Crystal record: Ta2SnTe6 (C2/m)

This crystal was derived from Ta2CrTe6 (C2/m; itself a constructed crystal) by replacing Cr by Sn.

How was it computed?
Our DFT code relaxed the cell in rVV10, with our DFT code's soft PAW datasets, plane waves to 420 eV, Gaussian smearing of 0.1 eV. That geometry also served for the hybrid HSE06 (our DFT code). A copy was also relaxed with r2SCAN+rVV10 (VASP).

Computing times, on virtual CPUs of a shared AMD EPYC server
Method | k-points | One run
rVV10 (our DFT code) | 8×4×8 | 95 s on 1 CPU
rMS-RPBEl (VASP) | 8×4×8 | not given
r2SCAN+rVV10 (VASP) | 8×4×8 | not given
HSE06 (our DFT code) | 8×4×8 | 3.4 min on 12 CPUs
One run is the wall time to compute the 9-atom cell from scratch, at fixed geometry with those k-points, plus any analysis of its bands, orbitals and charges, which differs between methods.

HSE06 tends to make a metal's bands too wide and its moments too large, so a GGA is often nearer to measurement. The density of states is a broadened average over interpolated bands, and can be 20% or more from the value at the Fermi level itself. The geometry comes from the rVV10 functional, which tends to make lattice constants too large, by up to about 3%.

What does the calculation predict?
Property | rVV10 | HSE06 | r2SCAN+rVV10
Formation energy (eV/atom) | −0.209 | n/a | −0.326
Volume per atom (Å³) | 30.15 | n/a | 29.36
Density of states at E_F (states/eV per atom) | 0.48 | 0.33 | 0.40

It has no band gap in rVV10, and the states at the Fermi level are mainly Te p and Ta d. It has none in HSE06 either.

Where are the atoms?
Monoclinic, C2/m (No. 12), with a = 18.005 Å, b = 3.809 Å, c = 8.166 Å, β = 104.3°
Sn 2a (0, 0, 0)
Te 4i (0.1731, 0, 0.111), 4i (0.1608, 0, 0.619), 4i (0.5186, 0, 0.295)
Ta 4i (0.3169, 0, 0.620)